Relaxed structures from a DFT study of these cases:
- interstitial Sn in CoSi2 (Fm-3m)
- Sn on Co's site in CoSi2 (Fm-3m)
- Sn on Si's site in CoSi2 (Fm-3m)

They can include metastable forms and reference structures, such as a clean host or a free molecule. Learned potentials proposed many of the starting structures, and made any amorphous part.

A periodic cell (Co64Si128Sn), relaxed in r2SCAN:
193
Lattice="0 10.632 10.632 10.632 0 10.632 10.632 10.632 0" pbc="T T T"
Co 7.974 7.974 0.004
Co 2.658 2.658 0.071
Si 1.17 1.17 1.17
Si 4.146 4.146 1.17
Si 6.661 6.661 1.334
Si 9.287 9.287 1.334
Co 2.658 0.071 2.658
Co 0.071 2.658 2.658
Sn 2.658 2.658 2.658
Co 5.244 2.658 2.658
Co 2.658 5.244 2.658
Si 6.664 3.995 3.995
Si 9.305 6.643 3.982
Si 3.995 6.664 3.995
Si 6.661 6.661 3.982
Si 6.643 9.305 3.982
Si 9.287 9.287 3.982
Si 11.953 9.284 3.995
Si 9.284 11.953 3.995
Si 4.146 1.17 4.146
Si 1.17 4.146 4.146
Si 4.146 4.146 4.146
Si 11.802 11.802 4.146
Co 2.658 2.658 5.244
Co 10.632 5.316 5.316
Co 7.974 7.974 5.312
Co 5.316 10.632 5.316
Co 5.384 5.384 5.384
Co 10.564 10.564 5.384
Si 9.305 3.982 6.643
Si 9.308 6.64 6.64
Si 11.966 6.643 6.643
Si 3.982 9.305 6.643
Si 6.64 9.308 6.64
Si 6.643 11.966 6.643
Si 6.661 1.334 6.661
Si 3.995 3.995 6.664
Si 6.661 3.982 6.661
Si 1.334 6.661 6.661
Si 3.982 6.661 6.661
Si 6.681 6.681 6.681
Si 9.267 9.267 6.681
Si 11.966 9.287 6.661
Si 14.614 9.287 6.661
Si 9.287 11.966 6.661
Si 11.953 11.953 6.664
Si 14.627 11.953 6.664
Si 9.287 14.614 6.661
Si 11.953 14.627 6.664
Co 7.974 0.004 7.974
Co 7.974 5.312 7.974
Co 0.004 7.974 7.974
Co 5.312 7.974 7.974
Co 10.636 7.974 7.974
Co 15.944 7.974 7.974
Co 7.974 10.636 7.974
Co 13.29 10.64 7.968
Co 10.64 13.29 7.968
Co 15.94 13.29 7.968
Co 7.974 15.944 7.974
Co 13.29 15.94 7.968
Si 9.287 1.334 9.287
Si 6.643 3.982 9.305
Si 9.287 3.982 9.287
Si 11.953 3.995 9.284
Si 3.982 6.643 9.305
Si 6.64 6.64 9.308
Si 9.267 6.681 9.267
Si 11.966 6.661 9.287
Si 14.614 6.661 9.287
Si 1.334 9.287 9.287
Si 3.982 9.287 9.287
Si 6.681 9.267 9.267
Si 9.308 9.308 9.308
Si 11.966 9.305 9.305
Si 14.614 9.305 9.305
Si 17.272 9.308 9.308
Si 3.995 11.953 9.284
Si 6.661 11.966 9.287
Si 9.305 11.966 9.305
Si 11.962 11.962 9.314
Si 14.618 11.962 9.314
Si 17.274 11.966 9.305
Si 6.661 14.614 9.287
Si 9.305 14.614 9.305
Si 11.962 14.618 9.314
Si 14.618 14.618 9.314
Si 9.308 17.272 9.308
Si 11.966 17.274 9.305
Co 5.316 5.316 10.632
Co 10.564 5.384 10.564
Co 7.974 7.974 10.636
Co 13.29 7.968 10.64
Co 5.384 10.564 10.564
Co 10.632 10.632 10.632
Co 15.948 10.632 10.632
Co 7.968 13.29 10.64
Co 13.29 13.29 10.637
Co 18.612 13.29 10.64
Co 10.632 15.948 10.632
Co 13.29 18.612 10.64
Si 11.802 4.146 11.802
Si 4.146 11.802 11.802
Si 9.284 3.995 11.953
Si 6.643 6.643 11.966
Si 9.287 6.661 11.966
Si 11.953 6.664 11.953
Si 14.627 6.664 11.953
Si 3.995 9.284 11.953
Si 6.661 9.287 11.966
Si 9.305 9.305 11.966
Si 11.962 9.314 11.962
Si 14.618 9.314 11.962
Si 17.274 9.305 11.966
Si 6.664 11.953 11.953
Si 9.314 11.962 11.962
Si 11.959 11.959 11.959
Si 14.621 11.959 11.959
Si 17.266 11.962 11.962
Si 19.916 11.953 11.953
Si 6.664 14.627 11.953
Si 9.314 14.618 11.962
Si 11.959 14.621 11.959
Si 14.621 14.621 11.959
Si 17.266 14.618 11.962
Si 9.305 17.274 11.966
Si 11.962 17.266 11.962
Si 14.618 17.266 11.962
Si 11.953 19.916 11.953
Co 10.64 7.968 13.29
Co 15.94 7.968 13.29
Co 7.968 10.64 13.29
Co 13.29 10.637 13.29
Co 18.612 10.64 13.29
Co 10.637 13.29 13.29
Co 15.943 13.29 13.29
Co 7.968 15.94 13.29
Co 13.29 15.943 13.29
Co 18.612 15.94 13.29
Co 10.64 18.612 13.29
Co 15.94 18.612 13.29
Si 9.287 6.661 14.614
Si 11.953 6.664 14.627
Si 6.661 9.287 14.614
Si 9.305 9.305 14.614
Si 11.962 9.314 14.618
Si 14.618 9.314 14.618
Si 6.664 11.953 14.627
Si 9.314 11.962 14.618
Si 11.959 11.959 14.621
Si 14.621 11.959 14.621
Si 17.266 11.962 14.618
Si 9.314 14.618 14.618
Si 11.959 14.621 14.621
Si 14.621 14.621 14.621
Si 17.266 14.618 14.618
Si 19.916 14.627 14.627
Si 11.962 17.266 14.618
Si 14.618 17.266 14.618
Si 17.274 17.274 14.614
Si 14.627 19.916 14.627
Co 7.974 7.974 15.944
Co 13.29 7.968 15.94
Co 10.632 10.632 15.948
Co 7.968 13.29 15.94
Co 13.29 13.29 15.943
Co 18.612 13.29 15.94
Co 15.948 15.948 15.948
Co 13.29 18.612 15.94
Co 21.196 16.016 16.016
Co 16.016 21.196 16.016
Si 9.308 9.308 17.272
Si 11.966 9.305 17.274
Si 9.305 11.966 17.274
Si 11.962 11.962 17.266
Si 14.618 11.962 17.266
Si 11.962 14.618 17.266
Si 14.618 14.618 17.266
Si 17.274 14.614 17.274
Si 14.614 17.274 17.274
Si 17.272 17.272 17.272
Si 19.898 17.313 17.313
Si 17.313 19.898 17.313
Co 13.29 10.64 18.612
Co 10.64 13.29 18.612
Co 15.94 13.29 18.612
Co 13.29 15.94 18.612
Si 11.953 11.953 19.916
Si 14.627 14.627 19.916
Si 17.313 17.313 19.898
Si 19.898 19.898 19.898
Co 16.016 16.016 21.196
Co 21.196 21.196 21.196

A periodic cell (Co63Si128Sn), relaxed in r2SCAN:
192
Lattice="0 10.632 10.632 10.632 0 10.632 10.632 10.632 0" pbc="T T T"
Sn 0 0 0
Co 2.678 2.678 0
Co 5.316 5.316 0
Co 7.953 7.953 0
Si 4.002 4.002 1.338
Si 6.63 6.63 1.338
Si 1.511 1.511 1.511
Si 9.121 9.121 1.511
Co 2.678 0 2.678
Co 0 2.678 2.678
Co 5.323 2.661 2.661
Co 2.661 5.323 2.661
Co 7.97 5.309 2.661
Co 5.309 7.97 2.661
Co 10.632 7.953 2.678
Co 7.953 10.632 2.678
Si 4.002 1.338 4.002
Si 1.338 4.002 4.002
Si 3.988 3.988 3.988
Si 6.643 3.989 3.989
Si 3.989 6.643 3.989
Si 6.644 6.644 3.988
Si 9.294 6.63 4.002
Si 6.63 9.294 4.002
Si 9.302 9.302 4.034
Si 11.961 9.302 4.034
Si 9.302 11.961 4.034
Si 11.961 11.961 4.034
Co 5.316 0 5.316
Co 2.661 2.661 5.323
Co 7.97 2.661 5.309
Co 0 5.316 5.316
Co 5.316 5.316 5.316
Co 10.632 5.316 5.316
Co 2.661 7.97 5.309
Co 7.97 7.97 5.323
Co 13.293 7.97 5.323
Co 5.316 10.632 5.316
Co 10.632 10.632 5.329
Co 7.97 13.293 5.323
Si 6.63 1.338 6.63
Si 3.989 3.989 6.643
Si 6.644 3.988 6.644
Si 9.294 4.002 6.63
Si 1.338 6.63 6.63
Si 3.988 6.644 6.644
Si 6.643 6.643 6.643
Si 9.305 6.647 6.647
Si 11.959 6.647 6.647
Si 4.002 9.294 6.63
Si 6.647 9.305 6.647
Si 14.617 9.305 6.647
Si 6.647 11.959 6.647
Si 14.617 11.959 6.647
Si 9.305 14.617 6.647
Si 11.959 14.617 6.647
Si 9.3 9.3 6.657
Si 11.964 9.3 6.657
Si 9.3 11.964 6.657
Si 11.964 11.964 6.657
Co 7.953 0 7.953
Co 5.309 2.661 7.97
Co 10.632 2.678 7.953
Co 2.661 5.309 7.97
Co 7.97 5.323 7.97
Co 13.293 5.323 7.97
Co 0 7.953 7.953
Co 5.323 7.97 7.97
Co 10.632 7.976 7.976
Co 15.941 7.97 7.97
Co 2.678 10.632 7.953
Co 7.976 10.632 7.976
Co 13.288 10.632 7.976
Co 5.323 13.293 7.97
Co 10.632 13.288 7.976
Co 7.97 15.941 7.97
Si 9.121 1.511 9.121
Si 1.511 9.121 9.121
Si 6.63 4.002 9.294
Si 9.302 4.034 9.302
Si 11.961 4.034 9.302
Si 4.002 6.63 9.294
Si 6.647 6.647 9.305
Si 14.617 6.647 9.305
Si 9.3 6.657 9.3
Si 11.964 6.657 9.3
Si 4.034 9.302 9.302
Si 6.657 9.3 9.3
Si 9.305 9.305 9.305
Si 11.959 9.305 9.305
Si 14.607 9.3 9.3
Si 17.23 9.302 9.302
Si 4.034 11.961 9.302
Si 6.657 11.964 9.3
Si 9.305 11.959 9.305
Si 11.959 11.959 9.305
Si 14.607 11.964 9.3
Si 17.23 11.961 9.302
Si 6.647 14.617 9.305
Si 9.3 14.607 9.3
Si 11.964 14.607 9.3
Si 14.617 14.617 9.305
Si 9.302 17.23 9.302
Si 11.961 17.23 9.302
Co 7.953 2.678 10.632
Co 5.316 5.316 10.632
Co 10.632 5.329 10.632
Co 2.678 7.953 10.632
Co 7.976 7.976 10.632
Co 13.288 7.976 10.632
Co 5.329 10.632 10.632
Co 10.632 10.632 10.632
Co 15.935 10.632 10.632
Co 7.976 13.288 10.632
Co 13.288 13.288 10.632
Co 10.632 15.935 10.632
Si 9.302 4.034 11.961
Si 11.961 4.034 11.961
Si 6.647 6.647 11.959
Si 14.617 6.647 11.959
Si 9.3 6.657 11.964
Si 11.964 6.657 11.964
Si 4.034 9.302 11.961
Si 6.657 9.3 11.964
Si 9.305 9.305 11.959
Si 11.959 9.305 11.959
Si 14.607 9.3 11.964
Si 17.23 9.302 11.961
Si 4.034 11.961 11.961
Si 6.657 11.964 11.964
Si 9.305 11.959 11.959
Si 11.959 11.959 11.959
Si 14.607 11.964 11.964
Si 17.23 11.961 11.961
Si 6.647 14.617 11.959
Si 9.3 14.607 11.964
Si 11.964 14.607 11.964
Si 14.617 14.617 11.959
Si 17.262 14.634 11.97
Si 9.302 17.23 11.961
Si 11.961 17.23 11.961
Si 14.634 17.262 11.97
Si 19.753 12.143 12.143
Si 12.143 19.753 12.143
Co 7.97 5.323 13.293
Co 5.323 7.97 13.293
Co 10.632 7.976 13.288
Co 7.976 10.632 13.288
Co 13.288 10.632 13.288
Co 10.632 13.288 13.288
Co 15.941 13.293 13.293
Co 13.293 15.941 13.293
Si 9.305 6.647 14.617
Si 11.959 6.647 14.617
Si 6.647 9.305 14.617
Si 9.3 9.3 14.607
Si 11.964 9.3 14.607
Si 14.617 9.305 14.617
Si 6.647 11.959 14.617
Si 9.3 11.964 14.607
Si 11.964 11.964 14.607
Si 14.617 11.959 14.617
Si 17.262 11.97 14.634
Si 9.305 14.617 14.617
Si 11.959 14.617 14.617
Si 14.621 14.621 14.621
Si 17.276 14.62 14.62
Si 19.926 14.634 14.634
Si 11.97 17.262 14.634
Si 14.62 17.276 14.62
Si 17.275 17.275 14.621
Si 14.634 19.926 14.634
Co 7.97 7.97 15.941
Co 10.632 10.632 15.935
Co 13.293 13.293 15.941
Co 15.948 15.948 15.948
Si 9.302 9.302 17.23
Si 11.961 9.302 17.23
Si 9.302 11.961 17.23
Si 11.961 11.961 17.23
Si 14.634 11.97 17.262
Si 11.97 14.634 17.262
Si 14.62 14.62 17.276
Si 17.275 14.621 17.275
Si 14.621 17.275 17.275
Si 17.276 17.276 17.276
Si 19.926 17.262 17.262
Si 17.262 19.926 17.262
Si 12.143 12.143 19.753
Si 19.753 19.753 19.753
Si 14.634 14.634 19.926
Si 17.262 17.262 19.926

A periodic cell (Co64Si127Sn), relaxed in r2SCAN:
192
Lattice="0 10.632 10.632 10.632 0 10.632 10.632 10.632 0" pbc="T T T"
Co 5.328 5.328 -0.001
Co 7.962 7.962 -0.001
Sn 1.329 1.329 1.329
Si 4.004 4.004 1.332
Si 6.645 6.645 1.337
Si 9.286 9.286 1.332
Co 5.324 2.666 2.666
Co 2.666 5.324 2.666
Co 7.975 5.315 2.66
Co 5.315 7.975 2.66
Co 10.624 7.965 2.666
Co 7.965 10.624 2.666
Si 4.004 1.332 4.004
Si 1.332 4.004 4.004
Si 3.991 3.991 3.991
Si 6.649 3.992 3.992
Si 3.992 6.649 3.992
Si 6.645 6.645 3.987
Si 9.298 6.641 3.992
Si 6.641 9.298 3.992
Si 9.299 9.299 3.991
Si 11.958 9.286 4.004
Si 9.286 11.958 4.004
Si 11.961 11.961 4.064
Co 5.328 -0.001 5.328
Co 2.666 2.666 5.324
Co 7.975 2.66 5.315
Co -0.001 5.328 5.328
Co 5.319 5.319 5.319
Co 10.63 5.315 5.315
Co 2.66 7.975 5.315
Co 7.971 7.971 5.319
Co 13.291 7.962 5.328
Co 5.315 10.63 5.315
Co 10.624 10.624 5.324
Co 7.962 13.291 5.328
Si 6.645 1.337 6.645
Si 3.992 3.992 6.649
Si 6.645 3.987 6.645
Si 9.298 3.992 6.641
Si 1.337 6.645 6.645
Si 3.987 6.645 6.645
Si 6.645 6.645 6.645
Si 9.303 6.645 6.645
Si 11.953 6.645 6.645
Si 3.992 9.298 6.641
Si 6.645 9.303 6.645
Si 9.298 9.298 6.649
Si 11.962 9.299 6.649
Si 6.645 11.953 6.645
Si 9.299 11.962 6.649
Si 14.623 11.96 6.649
Si 11.96 14.623 6.649
Si 14.619 9.303 6.65
Si 11.961 11.961 6.657
Si 9.303 14.619 6.65
Co 7.962 -0.001 7.962
Co 5.315 2.66 7.975
Co 10.624 2.666 7.965
Co 2.66 5.315 7.975
Co 7.971 5.319 7.971
Co 13.291 5.328 7.962
Co -0.001 7.962 7.962
Co 5.319 7.971 7.971
Co 10.63 7.975 7.975
Co 15.948 7.974 7.974
Co 2.666 10.624 7.965
Co 7.975 10.63 7.975
Co 13.29 10.632 7.975
Co 5.328 13.291 7.962
Co 10.632 13.29 7.975
Co 7.974 15.948 7.974
Si 9.286 1.332 9.286
Si 6.641 3.992 9.298
Si 9.299 3.991 9.299
Si 11.958 4.004 9.286
Si 3.992 6.641 9.298
Si 6.645 6.645 9.303
Si 9.298 6.649 9.298
Si 11.962 6.649 9.299
Si 14.619 6.65 9.303
Si 1.332 9.286 9.286
Si 3.991 9.299 9.299
Si 6.649 9.298 9.298
Si 9.304 9.304 9.304
Si 11.96 9.304 9.304
Si 14.618 9.304 9.304
Si 17.272 9.303 9.303
Si 4.004 11.958 9.286
Si 6.649 11.962 9.299
Si 9.304 11.96 9.304
Si 11.961 11.961 9.306
Si 14.618 11.962 9.304
Si 17.273 11.96 9.299
Si 6.65 14.619 9.303
Si 9.304 14.618 9.304
Si 11.962 14.618 9.304
Si 14.618 14.618 9.304
Si 9.303 17.272 9.303
Si 11.96 17.273 9.299
Co 7.965 2.666 10.624
Co 5.315 5.315 10.63
Co 10.624 5.324 10.624
Co 2.666 7.965 10.624
Co 7.975 7.975 10.63
Co 13.29 7.975 10.632
Co 5.324 10.624 10.624
Co 10.632 10.632 10.632
Co 15.947 10.632 10.632
Co 7.975 13.29 10.632
Co 13.29 13.29 10.632
Co 10.632 15.947 10.632
Si 9.286 4.004 11.958
Si 11.961 4.064 11.961
Si 6.645 6.645 11.953
Si 9.299 6.649 11.962
Si 14.623 6.649 11.96
Si 11.961 6.657 11.961
Si 4.004 9.286 11.958
Si 6.649 9.299 11.962
Si 9.304 9.304 11.96
Si 11.961 9.306 11.961
Si 14.618 9.304 11.962
Si 17.273 9.299 11.96
Si 4.064 11.961 11.961
Si 6.657 11.961 11.961
Si 9.306 11.961 11.961
Si 11.961 11.961 11.961
Si 14.616 11.961 11.961
Si 17.265 11.961 11.961
Si 19.858 11.961 11.961
Si 6.649 14.623 11.96
Si 9.304 14.618 11.962
Si 11.961 14.616 11.961
Si 14.618 14.618 11.96
Si 17.273 14.623 11.962
Si 9.299 17.273 11.96
Si 11.961 17.265 11.961
Si 14.623 17.273 11.962
Si 11.961 19.858 11.961
Co 7.962 5.328 13.291
Co 5.328 7.962 13.291
Co 10.632 7.975 13.29
Co 7.975 10.632 13.29
Co 13.29 10.632 13.29
Co 10.632 13.29 13.29
Co 15.947 13.29 13.29
Co 13.29 15.947 13.29
Co 21.191 13.363 13.363
Co 13.363 21.191 13.363
Si 11.96 6.649 14.623
Si 9.303 6.65 14.619
Si 6.65 9.303 14.619
Si 9.304 9.304 14.618
Si 11.962 9.304 14.618
Si 14.618 9.304 14.618
Si 6.649 11.96 14.623
Si 9.304 11.962 14.618
Si 11.961 11.961 14.616
Si 14.618 11.96 14.618
Si 17.273 11.962 14.623
Si 9.304 14.618 14.618
Si 11.96 14.618 14.618
Si 14.618 14.618 14.618
Si 17.272 14.619 14.619
Si 11.962 17.273 14.623
Si 14.619 17.272 14.619
Si 17.277 17.277 14.626
Si 19.899 14.654 14.654
Si 14.654 19.899 14.654
Co 7.974 7.974 15.948
Co 10.632 10.632 15.947
Co 13.29 13.29 15.947
Co 15.948 15.948 15.948
Si 9.303 9.303 17.272
Si 11.96 9.299 17.273
Si 9.299 11.96 17.273
Si 11.961 11.961 17.265
Si 14.623 11.962 17.273
Si 11.962 14.623 17.273
Si 14.619 14.619 17.272
Si 17.277 14.626 17.277
Si 14.626 17.277 17.277
Si 17.277 17.277 17.277
Si 19.928 17.277 17.277
Si 17.277 19.928 17.277
Si 11.961 11.961 19.858
Si 14.654 14.654 19.899
Si 17.277 17.277 19.928
Si 19.899 19.899 19.899
Co 13.363 13.363 21.191
Co 21.191 21.191 21.191
